Relaxed structures: Fd-3m LaRh2(110) on F-43m TiPtGe(110)

2 cells of LaRh2(110) on 3 of TiPtGe(110), with [001] along [1-1-2]; the film is strained by −4.7% and −4.7% in the plane and +5.3% along its normal. The learned potential PET-MAD placed the film on the substrate, for up to three pairs of terminations. DFT then relaxed up to 6 Å on each side of the interface, with the rest of the substrate held and the rest of the film rigid, and the same atoms of each slab alone.

The interface (33 Ge, 20 La, 33 Pt, 40 Rh and 33 Ti atoms), relaxed in r2SCAN+rVV10:
159
Lattice="4.1981 5.937 0 -8.3962 5.937 0 0 0 50.4" pbc="T T F"
Ge -4.197 2.986 7.391
Ge 0.001 2.986 7.391
Ge -4.197 8.923 7.391
Ti -4.196 5.911 7.484
Ti 0.002 5.911 7.484
Ti -4.196 11.848 7.484
Pt -2.098 4.435 7.557
Pt 2.1 4.435 7.557
Pt -2.098 10.372 7.557
Pt -0.002 1.472 9.548
Ti -2.098 2.956 9.513
Pt -4.2 7.409 9.548
Pt -0.002 7.409 9.548
Ti -6.296 8.893 9.513
Ti -2.098 8.893 9.513
Ge -6.296 5.959 9.552
Ge -2.098 5.959 9.552
Ge 2.1 5.959 9.552
Ti 0.001 0.004 11.632
Ge -4.198 2.973 11.632
Ge 0 2.973 11.632
Pt -6.299 4.459 11.617
Pt -2.101 4.459 11.617
Pt 2.098 4.459 11.617
Ti -4.197 5.941 11.632
Ti 0.001 5.941 11.632
Ge -4.198 8.91 11.632
Pt 0 1.484 13.716
Ti -2.099 2.969 13.716
Ti 2.099 2.969 13.716
Ge -6.297 5.937 13.716
Ge -2.099 5.937 13.716
Ge 2.099 5.937 13.716
Pt -4.198 7.421 13.716
Pt 0 7.421 13.716
Ti -2.099 8.905 13.716
Ti 0 0 15.815
Ge -4.198 2.969 15.815
Ge 0 2.969 15.815
Pt -6.297 4.453 15.815
Pt -2.099 4.453 15.815
Pt 2.099 4.453 15.815
Ti -4.198 5.937 15.815
Ti 0 5.937 15.815
Ge -4.198 8.905 15.815
Pt 0 1.484 17.914
Ti -2.099 2.969 17.914
Ti 2.099 2.969 17.914
Ge -6.297 5.937 17.914
Ge -2.099 5.937 17.914
Ge 2.099 5.937 17.914
Pt -4.198 7.421 17.914
Pt 0 7.421 17.914
Ti -2.099 8.905 17.914
Ti 0 0 20.013
Ge -4.198 2.969 20.013
Ge 0 2.969 20.013
Pt -6.297 4.453 20.013
Pt -2.099 4.453 20.013
Pt 2.099 4.453 20.013
Ti -4.198 5.937 20.013
Ti 0 5.937 20.013
Ge -4.198 8.905 20.013
Pt 0 1.484 22.112
Ti -2.099 2.969 22.112
Ti 2.099 2.969 22.112
Ge -6.297 5.937 22.112
Ge -2.099 5.937 22.112
Ge 2.099 5.937 22.112
Pt -4.198 7.421 22.112
Pt 0 7.421 22.112
Ti -2.099 8.905 22.112
Ge -0.012 2.961 24.218
Pt -2.119 4.444 24.192
Pt 2.089 4.428 24.211
Ti -4.222 5.918 24.195
Ti -0.013 5.904 24.186
Ti 4.171 5.942 24.232
Ge -4.215 8.9 24.204
Ge -0.034 8.908 24.194
Pt -2.131 10.392 24.223
Pt -0.057 7.372 26.232
Pt -0.032 1.503 26.32
Ti -2.147 2.936 26.252
Ge -6.342 5.923 26.341
Ge -2.131 5.877 26.318
Ge 2.085 5.879 26.317
Pt -4.218 7.379 26.25
Ti -2.162 8.913 26.341
Ti 2.076 2.944 26.356
Ti -4.191 5.8 28.297
Ti -0.078 5.841 28.331
Ge -0.115 8.861 28.338
Pt -2.128 4.277 28.38
Pt 2.076 4.444 28.423
Ge -4.235 8.686 28.435
Pt -2.115 10.36 28.427
Ti 0.043 0.065 28.467
Rh -2.066 1.466 28.512
Ge 0.037 2.932 28.847
Rh 0.01 7.365 30.211
Rh -4.207 6.92 30.279
Rh -4.192 10.373 30.257
Rh -4.195 4.239 30.602
Rh -0.041 1.134 30.788
Rh -2.085 2.716 31.205
Rh -6.303 5.6 31.319
La -6.16 8.483 31.262
La -1.673 5.318 31.351
La 1.732 5.684 31.395
La -2.387 8.621 31.392
Rh -0.088 3.159 32.884
Rh -4.218 6.133 32.863
Rh 0.081 7.88 32.867
Rh -4.196 10.867 32.861
Rh -4.207 8.512 34.129
La -2.618 4.092 34.243
Rh 2.081 4.051 34.182
Rh -0.011 5.535 34.157
Rh -2.095 7.048 34.179
La -6.767 7.062 34.221
La -1.619 9.982 34.249
La 2.602 7.007 34.269
Rh -0.001 3.315 35.648
Rh -4.199 6.284 35.648
Rh -0.002 7.769 35.647
Rh -4.2 10.738 35.647
Rh 0.002 1.091 37.069
Rh -2.099 2.568 37.067
Rh -4.196 4.059 37.069
Rh -6.297 5.537 37.067
La -1.602 5.503 37.069
La 1.6 5.579 37.068
La -5.8 8.472 37.069
La -2.598 8.547 37.068
Rh 0.022 3.357 38.468
Rh -4.176 6.325 38.468
Rh -0.035 7.729 38.462
Rh -4.234 10.697 38.462
La -2.584 4.115 39.856
La 2.577 6.957 39.864
La -6.782 7.083 39.856
La -1.621 9.925 39.864
Rh 2.118 3.985 40.004
Rh 0.074 5.548 40.001
Rh -2.08 6.953 40.004
Rh -4.124 8.516 40.001
Rh -0.012 3.289 41.324
Rh -4.21 6.258 41.324
Rh 0.019 7.782 41.336
Rh -4.179 10.75 41.336
Rh 0.378 1.119 42.677
Rh -2.001 2.209 42.677
Rh -3.82 4.088 42.677
Rh -6.199 5.178 42.677
La -1.52 5.155 42.861
La 1.972 5.631 42.895
La -5.718 8.124 42.861
La -2.226 8.599 42.895

The strained slab of Fd-3m LaRh2(110) alone (20 La and 40 Rh atoms), relaxed in r2SCAN+rVV10:
60
Lattice="4.1981 5.937 0 -8.3962 5.937 0 0 0 25.92" pbc="T T F"
Rh -0.145 3.258 6.586
Rh -4.343 6.228 6.586
Rh -0.288 7.507 6.617
Rh -4.485 10.477 6.616
La -1.886 5.25 7.367
La -6.081 8.223 7.389
La 1.451 5.517 7.478
La -2.747 8.484 7.484
Rh -0.207 0.944 7.926
Rh -2.307 2.426 7.925
Rh -4.404 3.914 7.925
Rh -6.506 5.395 7.926
Rh -0.167 3.234 9.225
Rh -4.364 6.202 9.226
Rh -0.244 7.576 9.249
Rh -4.442 10.545 9.249
Rh 1.893 3.914 10.623
La -2.793 3.969 10.564
Rh -0.202 5.401 10.623
La 2.392 6.85 10.585
La -6.993 6.935 10.568
Rh -2.304 6.883 10.624
Rh -4.4 8.37 10.624
La -1.805 9.819 10.586
Rh -0.206 3.175 12.054
Rh -4.404 6.143 12.054
Rh -0.206 7.629 12.053
Rh -4.404 10.597 12.053
Rh -0.202 0.95 13.474
Rh -2.303 2.428 13.473
Rh -4.4 3.918 13.474
Rh -6.501 5.396 13.473
La -1.806 5.362 13.474
La 1.396 5.438 13.473
La -6.004 8.331 13.474
La -2.802 8.407 13.473
Rh -0.182 3.216 14.874
Rh -4.38 6.184 14.874
Rh -0.24 7.588 14.867
Rh -4.438 10.556 14.867
La -2.788 3.974 16.261
La 2.373 6.816 16.27
La -6.986 6.942 16.261
La -1.825 9.784 16.27
Rh 1.914 3.844 16.409
Rh -0.13 5.407 16.406
Rh -2.284 6.812 16.409
Rh -4.328 8.376 16.406
Rh -0.217 3.148 17.73
Rh -4.415 6.117 17.73
Rh -0.185 7.641 17.741
Rh -4.383 10.609 17.741
Rh 0.174 0.979 19.082
Rh -2.205 2.069 19.082
Rh -4.024 3.947 19.082
Rh -6.404 5.037 19.082
La -1.724 5.014 19.266
La 1.768 5.49 19.3
La -5.922 7.983 19.266
La -2.43 8.459 19.3

The interface (33 Ge, 20 La, 33 Pt, 40 Rh and 33 Ti atoms), relaxed in r2SCAN+rVV10:
159
Lattice="4.1981 5.937 0 -8.3962 5.937 0 0 0 50.4" pbc="T T F"
Ge -4.197 2.986 7.107
Ge 0.001 2.986 7.107
Ge -4.197 8.923 7.107
Ti -4.196 5.911 7.2
Ti 0.002 5.911 7.2
Ti -4.196 11.848 7.2
Pt -2.098 4.435 7.273
Pt 2.1 4.435 7.273
Pt -2.098 10.372 7.273
Ti -2.098 2.956 9.229
Ti -6.296 8.893 9.229
Ti -2.098 8.893 9.229
Pt -0.002 1.472 9.264
Ge -6.296 5.959 9.268
Ge -2.098 5.959 9.268
Ge 2.1 5.959 9.268
Pt -4.2 7.409 9.264
Pt -0.002 7.409 9.264
Ti 0.001 0.004 11.348
Ge -4.198 2.973 11.348
Ge 0 2.973 11.348
Pt -6.299 4.459 11.333
Pt -2.101 4.459 11.333
Pt 2.098 4.459 11.333
Ti -4.197 5.941 11.348
Ti 0.001 5.941 11.348
Ge -4.198 8.91 11.348
Pt 0 1.484 13.432
Ti -2.099 2.969 13.432
Ti 2.099 2.969 13.432
Ge -6.297 5.937 13.432
Ge -2.099 5.937 13.432
Ge 2.099 5.937 13.432
Pt -4.198 7.421 13.432
Pt 0 7.421 13.432
Ti -2.099 8.905 13.432
Ti 0 0 15.531
Ge -4.198 2.969 15.531
Ge 0 2.969 15.531
Pt -6.297 4.453 15.531
Pt -2.099 4.453 15.531
Pt 2.099 4.453 15.531
Ti -4.198 5.937 15.531
Ti 0 5.937 15.531
Ge -4.198 8.905 15.531
Pt 0 1.484 17.63
Ti -2.099 2.969 17.63
Ti 2.099 2.969 17.63
Ge -6.297 5.937 17.63
Ge -2.099 5.937 17.63
Ge 2.099 5.937 17.63
Pt -4.198 7.421 17.63
Pt 0 7.421 17.63
Ti -2.099 8.905 17.63
Ti 0 0 19.73
Ge -4.198 2.969 19.73
Ge 0 2.969 19.73
Pt -6.297 4.453 19.73
Pt -2.099 4.453 19.73
Pt 2.099 4.453 19.73
Ti -4.198 5.937 19.73
Ti 0 5.937 19.73
Ge -4.198 8.905 19.73
Pt 0 1.484 21.828
Ti -2.099 2.969 21.828
Ti 2.099 2.969 21.828
Ge -6.297 5.937 21.828
Ge -2.099 5.937 21.828
Ge 2.099 5.937 21.828
Pt -4.198 7.421 21.828
Pt 0 7.421 21.828
Ti -2.099 8.905 21.828
Ge -0.016 2.995 23.892
Pt 2.098 4.45 23.923
Pt -6.285 4.46 23.938
Pt -2.126 4.462 23.927
Ti -0.015 5.918 23.909
Ge -4.19 8.92 23.919
Ge -0.009 8.904 23.918
Ti -4.2 11.861 23.909
Ti -4.202 5.969 23.952
Pt -0.014 1.49 25.929
Ti -2.123 2.981 26.025
Ti 2.074 2.989 26.036
Ge 2.068 5.936 26.018
Ge -6.259 5.967 26.023
Ge -2.144 5.956 26.03
Pt -0.019 7.362 25.96
Pt -4.199 7.488 26.038
Ti -2.083 8.926 26.062
Ge -0.051 3.011 28.018
Ti -8.375 5.923 27.962
Pt -6.227 4.484 28.096
Pt -2.148 4.526 28.065
Pt 2.035 4.493 28.115
Ge 0.066 8.628 28.08
Ti -0.07 5.895 28.223
Ge -4.157 9.032 28.166
Ti -4.268 6.226 28.327
Rh 0.658 1.366 29.697
Rh -4.12 4.331 29.888
Rh -5.469 8.507 30.1
La -2.076 2.389 30.596
Rh 0.541 3.922 30.571
La -1.587 7.981 30.633
Rh -1.718 5.254 30.727
La 2.882 5.217 31.028
Rh -3.932 6.704 30.97
La -6.463 5.331 31.154
Rh 0.285 5.942 32.34
Rh 0.477 1.734 32.365
Rh -4.025 8.917 32.395
Rh -3.756 4.548 32.463
Rh 2.468 6.847 33.641
La -1.255 3.768 33.708
Rh 0.31 8.219 33.676
Rh -1.776 9.708 33.67
La 1.924 3.852 33.798
La -2.217 6.816 33.79
Rh -3.852 11.257 33.753
La -5.413 6.765 33.881
Rh 0.336 1.587 35.185
Rh -3.871 4.514 35.188
Rh 0.404 6.056 35.188
Rh -3.824 9.042 35.219
La -2.238 2.364 36.606
Rh 0.363 3.811 36.604
La -6.436 5.333 36.606
Rh -1.742 5.292 36.605
La 2.956 5.257 36.604
Rh -3.835 6.78 36.604
La -1.242 8.226 36.604
Rh -5.94 8.26 36.605
Rh 0.336 1.554 37.983
Rh -3.862 4.523 37.983
Rh 0.381 6.071 37.988
Rh -3.817 9.039 37.988
La 1.973 3.87 39.422
La -2.225 6.838 39.422
La -1.265 3.745 39.45
La -5.463 6.713 39.45
Rh 2.454 6.768 39.516
Rh 0.36 8.257 39.514
Rh -1.744 9.736 39.516
Rh -3.838 11.225 39.514
Rh 0.371 1.602 40.767
Rh -3.827 4.57 40.767
Rh 0.354 6.03 40.851
Rh -3.844 8.998 40.851
Rh 0.345 3.813 42.18
Rh -1.729 5.272 42.18
Rh -3.853 6.782 42.18
Rh -5.927 8.241 42.18
La -2.2 2.418 42.518
La 2.773 4.998 42.549
La -6.398 5.386 42.518
La -1.425 7.967 42.549
Rh 0.162 1.311 43.318
Rh -4.035 4.279 43.318

The strained slab of Fd-3m LaRh2(110) alone (20 La and 40 Rh atoms), relaxed in r2SCAN+rVV10:
60
Lattice="4.1981 5.937 0 -8.3962 5.937 0 0 0 26.88" pbc="T T F"
Rh -0.052 1.042 6.796
Rh -4.251 4.01 6.796
La 2.66 4.885 7.131
La -1.537 7.855 7.133
La -2.323 2.286 7.8
Rh 0.287 3.779 7.772
Rh -1.783 5.244 7.771
La -6.522 5.256 7.799
Rh -3.912 6.747 7.773
Rh -5.981 8.213 7.771
Rh 0.354 6.075 9.088
Rh -3.844 9.044 9.089
Rh 0.376 1.654 9.344
Rh -3.822 4.622 9.344
La 1.994 3.951 10.506
La -2.204 6.92 10.506
La -1.223 3.854 10.638
La -5.421 6.822 10.638
Rh 2.449 6.819 10.583
Rh 0.339 8.297 10.579
Rh -1.749 9.787 10.583
Rh -3.859 11.265 10.579
Rh 0.364 1.641 12.024
Rh -3.834 4.61 12.024
Rh 0.356 6.084 12.04
Rh -3.842 9.053 12.04
La -2.255 2.389 13.455
Rh 0.346 3.836 13.453
Rh -1.758 5.316 13.454
La 2.939 5.282 13.454
La -6.453 5.357 13.455
Rh -3.852 6.804 13.453
Rh -5.957 8.285 13.454
La -1.259 8.25 13.454
Rh 0.319 1.579 14.832
Rh -3.879 4.547 14.832
Rh 0.365 6.095 14.837
Rh -3.833 9.064 14.837
La -1.281 3.769 16.299
La 1.957 3.895 16.271
La -5.479 6.738 16.299
La -2.242 6.863 16.271
Rh 2.438 6.792 16.365
Rh 0.344 8.281 16.363
Rh -1.761 9.761 16.365
Rh -3.854 11.25 16.363
Rh 0.355 1.626 17.616
Rh -3.843 4.595 17.616
Rh 0.337 6.055 17.7
Rh -3.861 9.023 17.7
Rh 0.328 3.838 19.029
Rh -1.746 5.297 19.029
Rh -3.87 6.806 19.029
Rh -5.944 8.265 19.029
La -2.217 2.442 19.367
La 2.757 5.023 19.398
La -6.415 5.411 19.367
La -1.441 7.991 19.398
Rh 0.146 1.336 20.167
Rh -4.052 4.304 20.167

The interface (33 Ge, 20 La, 33 Pt, 40 Rh and 33 Ti atoms), relaxed in r2SCAN+rVV10:
159
Lattice="4.1981 5.937 0 -8.3962 5.937 0 0 0 50.4" pbc="T T F"
Ge -4.197 2.986 7.25
Ge 0.001 2.986 7.25
Ti -4.196 5.911 7.343
Ti 0.002 5.911 7.343
Ge -4.197 8.923 7.25
Ti -4.196 11.848 7.343
Pt -2.098 4.435 7.416
Pt 2.1 4.435 7.416
Pt -2.098 10.372 7.416
Pt -0.002 1.472 9.407
Ti -2.098 2.956 9.372
Ge -6.296 5.959 9.411
Ge -2.098 5.959 9.411
Ge 2.1 5.959 9.411
Pt -4.2 7.409 9.407
Pt -0.002 7.409 9.407
Ti -6.296 8.893 9.372
Ti -2.098 8.893 9.372
Ti 0.001 0.004 11.491
Ge -4.198 2.973 11.491
Ge 0 2.973 11.491
Pt -6.299 4.459 11.476
Pt -2.101 4.459 11.476
Pt 2.098 4.459 11.476
Ti -4.197 5.941 11.491
Ti 0.001 5.941 11.491
Ge -4.198 8.91 11.491
Pt 0 1.484 13.575
Ti -2.099 2.969 13.575
Ti 2.099 2.969 13.575
Ge -6.297 5.937 13.575
Ge -2.099 5.937 13.575
Ge 2.099 5.937 13.575
Pt -4.198 7.421 13.575
Pt 0 7.421 13.575
Ti -2.099 8.905 13.575
Ti 0 0 15.674
Ge -4.198 2.969 15.674
Ge 0 2.969 15.674
Pt -6.297 4.453 15.674
Pt -2.099 4.453 15.674
Pt 2.099 4.453 15.674
Ti -4.198 5.937 15.674
Ti 0 5.937 15.674
Ge -4.198 8.905 15.674
Pt 0 1.484 17.773
Ti -2.099 2.969 17.773
Ti 2.099 2.969 17.773
Ge -6.297 5.937 17.773
Ge -2.099 5.937 17.773
Ge 2.099 5.937 17.773
Pt -4.198 7.421 17.773
Pt 0 7.421 17.773
Ti -2.099 8.905 17.773
Ti 0 0 19.872
Ge -4.198 2.969 19.872
Ge 0 2.969 19.872
Pt -6.297 4.453 19.872
Pt -2.099 4.453 19.872
Pt 2.099 4.453 19.872
Ti -4.198 5.937 19.872
Ti 0 5.937 19.872
Ge -4.198 8.905 19.872
Pt 0 1.484 21.971
Ti -2.099 2.969 21.971
Ti 2.099 2.969 21.971
Ge -6.297 5.937 21.971
Ge -2.099 5.937 21.971
Ge 2.099 5.937 21.971
Pt -4.198 7.421 21.971
Pt 0 7.421 21.971
Ti -2.099 8.905 21.971
Ge -0.002 2.982 24.05
Pt -2.105 4.452 24.061
Pt 2.094 4.46 24.066
Ti -4.202 5.936 24.062
Ti -0.003 5.938 24.075
Ti 4.195 5.937 24.055
Ge -4.202 8.923 24.051
Ge 0.001 8.897 24.076
Pt -2.092 10.382 24.071
Pt -0.012 1.5 26.106
Ge -2.06 5.944 26.146
Pt -4.203 7.426 26.116
Ti -2.117 2.959 26.173
Ge -6.403 5.931 26.158
Ge 2.124 5.95 26.157
Pt 0.004 7.417 26.187
Ti -6.271 8.924 26.177
Ti -2.11 8.893 26.177
Ti -4.281 5.669 27.874
Ge 0.044 2.97 28.161
Pt -2.113 4.478 28.215
Pt 2.226 4.452 28.193
Pt -2.248 10.334 28.222
Ti 0.088 5.865 28.298
Ti -0.087 0.225 28.443
Ge -0.059 8.805 28.416
Ge -4.197 8.275 28.662
Rh -4.141 10.287 30.169
Rh 0.02 7.188 30.354
Rh -1.957 8.916 30.506
Rh 2.221 5.862 30.629
La -1.767 2.689 30.656
La -2.393 6.134 30.749
La 1.63 2.983 30.815
La -5.664 5.757 30.888
Rh 0.131 0.465 32.049
Rh -3.995 8.259 32.145
Rh -4.209 3.501 32.208
Rh 0.174 5.167 32.165
Rh 0.07 2.81 33.467
Rh -1.988 4.33 33.464
Rh -4.049 5.862 33.476
Rh -6.172 7.329 33.458
La 2.72 4.316 33.595
La -1.461 7.265 33.623
La 1.733 7.352 33.613
La -2.483 10.29 33.623
Rh 0.14 0.627 34.942
Rh -4.056 3.641 34.978
Rh 0.107 5.043 34.953
Rh -4.091 8.034 34.969
La -1.479 2.813 36.382
La 1.723 2.889 36.381
La -5.677 5.782 36.382
Rh 2.222 5.815 36.381
La -2.475 5.857 36.381
Rh 0.125 7.306 36.382
Rh -1.976 8.784 36.381
Rh -4.073 10.274 36.382
Rh 0.121 0.627 37.8
Rh -4.077 3.595 37.8
Rh 0.121 5.078 37.801
Rh -4.077 8.047 37.801
Rh 0.125 2.851 39.247
Rh -1.976 4.33 39.244
Rh -4.073 5.82 39.247
Rh -6.174 7.298 39.244
La 2.691 4.263 39.273
La -1.507 7.231 39.273
La 1.743 7.378 39.271
La -2.455 10.346 39.271
Rh 0.154 0.674 40.623
Rh -4.044 3.643 40.623
Rh 0.086 5.028 40.626
Rh -4.112 7.997 40.626
Rh 2.221 5.813 41.901
Rh 0.123 7.303 41.902
Rh -1.977 8.782 41.901
Rh -4.075 10.272 41.902
La -1.571 2.688 42.507
La 1.804 3.012 42.503
La -5.769 5.657 42.507
La -2.394 5.981 42.503
Rh 0.19 0.73 43.218
Rh -4.008 3.698 43.218
Rh 0.046 4.975 43.216
Rh -4.152 7.943 43.216

The strained slab of Fd-3m LaRh2(110) alone (20 La and 40 Rh atoms), relaxed in r2SCAN+rVV10:
60
Lattice="4.1981 5.937 0 -8.3962 5.937 0 0 0 25.92" pbc="T T F"
La -1.879 2.78 6.687
La 1.602 3.25 6.681
La -6.077 5.749 6.686
La -2.597 6.218 6.681
Rh 2.04 6.291 6.808
Rh -0.404 7.287 6.806
Rh -2.158 9.259 6.808
Rh -4.601 10.256 6.806
Rh 0.056 0.611 8.205
Rh -4.142 3.579 8.206
Rh 0.09 5.112 8.204
Rh -4.107 8.08 8.204
Rh 0.122 2.841 9.525
Rh -1.99 4.306 9.524
Rh -4.076 5.809 9.525
Rh -6.188 7.275 9.524
La 2.7 4.274 9.667
La -1.499 7.242 9.667
La 1.716 7.335 9.668
La -2.482 10.304 9.668
Rh 0.121 0.626 11.02
Rh -4.077 3.595 11.02
Rh 0.097 5.045 11.021
Rh -4.101 8.014 11.021
Rh 2.206 5.802 12.45
Rh -1.992 8.77 12.45
La -1.494 2.8 12.451
La 1.708 2.875 12.45
La -5.693 5.768 12.451
La -2.49 5.844 12.45
Rh 0.109 7.293 12.451
Rh -4.089 10.261 12.451
Rh 0.105 0.613 13.869
Rh -4.093 3.582 13.869
Rh 0.106 5.065 13.87
Rh -4.092 8.033 13.87
Rh 0.11 2.838 15.316
La 2.676 4.249 15.342
Rh -1.992 4.316 15.313
Rh -4.089 5.806 15.316
La -1.522 7.218 15.342
Rh -6.19 7.285 15.313
La 1.727 7.364 15.34
La -2.471 10.333 15.34
Rh 0.139 0.661 16.692
Rh -4.059 3.629 16.692
Rh 0.07 5.015 16.695
Rh -4.128 7.983 16.695
Rh 2.206 5.8 17.97
Rh 0.107 7.29 17.971
Rh -1.992 8.768 17.97
Rh -4.091 10.258 17.971
La -1.586 2.675 18.576
La 1.788 2.998 18.572
La -5.784 5.643 18.576
La -2.41 5.967 18.572
Rh 0.175 0.716 19.287
Rh -4.024 3.685 19.287
Rh 0.03 4.961 19.285
Rh -4.168 7.93 19.285
